Crystal record: H2Mn2O3 (P-3m1)

H2Mn2O3 was derived from H2Cd2O3 (P-3m1; itself a constructed crystal) by replacing Cd by Zn, then replacing Zn by Mn.

Structure relaxed by rev-vdW-DF2 in the program VASP. Also run on that structure: the hybrid HSE06 (VASP). Relaxed separately: r2SCAN+rVV10 (VASP) and the hybrid sX-LDA (VASP).

Computing times, on virtual CPUs of a shared Intel Xeon server
Method | k-points | One run
rev-vdW-DF2 (VASP) | 14×14×5 | not given
r2SCAN+rVV10 (VASP) | 14×14×5 | not given
MS-B86bl (VASP) | 14×14×5 | not given
HSE06 (VASP) | 8×8×3 | not given
sX-LDA (VASP) | 5×5×2 | not given
RPA@r2SCAN (VASP) | n/a | not given
PBEsol+DMFT (w2dynamics) | 18×18×8 | 7.5 min on 8 CPUs
One run is the wall time to compute the 7-atom cell from scratch, at fixed geometry with those k-points, plus any analysis of its bands, orbitals and charges, which differs between methods. Semilocal runs correct the energies, forces and stresses of sX-LDA (VASP) for a coarse k-mesh, and a single run's time leaves them out. The RPA's time for a cell covers about twenty starts of its program, on the primitive cell and several k-meshes, which count as one run. DMFT's k-points and times are for primitive cells, which can have fewer atoms, and one run covers its bands and all the iterations of its loop.

The formation energy's elemental references include antiferromagnetic fcc Mn. sX-LDA is the LDA with full exact exchange under Thomas-Fermi (exponential) screening. This is VASP's form of it, with one range for all crystals, so its errors needn't be those of other published forms. sX-LDA typically makes a semiconductor's gap 0.5 eV too narrow. Bulk H2Mn2O3 was computed with parallel spins. At its relaxed geometry under rev-vdW-DF2, one antiparallel start ends about 105 meV per magnetic atom lower, so the moment, gap and stability given are not the ground state's.

Property | rev-vdW-DF2 | HSE06 | r2SCAN+rVV10 | sX-LDA
Band gap (eV) | 0.00 | 1.94 | 0.49 | 2.74
Formation energy (eV/atom) | −1.168 | n/a | −1.557 | n/a
Spin moment per atom (μB) | 1.43 | 1.43 | 1.43 | 1.43
Volume per atom (Å³) | 9.66 | n/a | 9.46 | 9.29
Bulk modulus (GPa) | 55 | n/a | n/a | n/a
Harmonic-mean electron mass (m_e) | n/a | n/a | 0.352 | 0.357
Shear modulus (GPa) | 24 | n/a | n/a | n/a

It has no band gap in rev-vdW-DF2. Local-orbital LDA in the program SIESTA disagrees on the volume per atom, giving 8.31 Å³. Dynamical mean-field theory (PBEsol+DMFT in w2dynamics; U = 6.8 eV and J = 0.76 eV on Mn d; a static U of 8 eV on O p) describes the paramagnet at 600 K. Such results depend on U and J, and a gap is typically 0.6 eV off. The paramagnet is an insulator, whose gap is set by a wide band with few states. It has a gap of about 3.2 eV and unscreened d moments of up to 4.9 μB.

The RPA's numerical error is about 5 meV per atom in a crystal with a clear gap and 15 in one without (40 in a magnetic metal), or at times three times that, so it doesn't resolve smaller differences. Its formation energies count from magnetic elements whose own energies can be 0.1 to 0.2 eV per atom off. In RPA@r2SCAN (VASP), at the rev-vdW-DF2 geometry and so with some strain energy, this crystal's formation energy from the elements is −1.571 eV/atom.

The crystal is trigonal (P-3m1). Its primitive cell in extended XYZ format, in Å:
7
Lattice="3.2358 0 0 -1.6179 2.8023 0 0 0 7.458" pbc="T T T"
H 0 1.868 4.116
H 1.618 0.934 3.342
O 0 0 0
O 0 1.868 5.095
O 1.618 0.934 2.363
Mn 0 1.868 1.267
Mn 1.618 0.934 6.191

Mn has 6 O at 2.17 to 2.26 Å.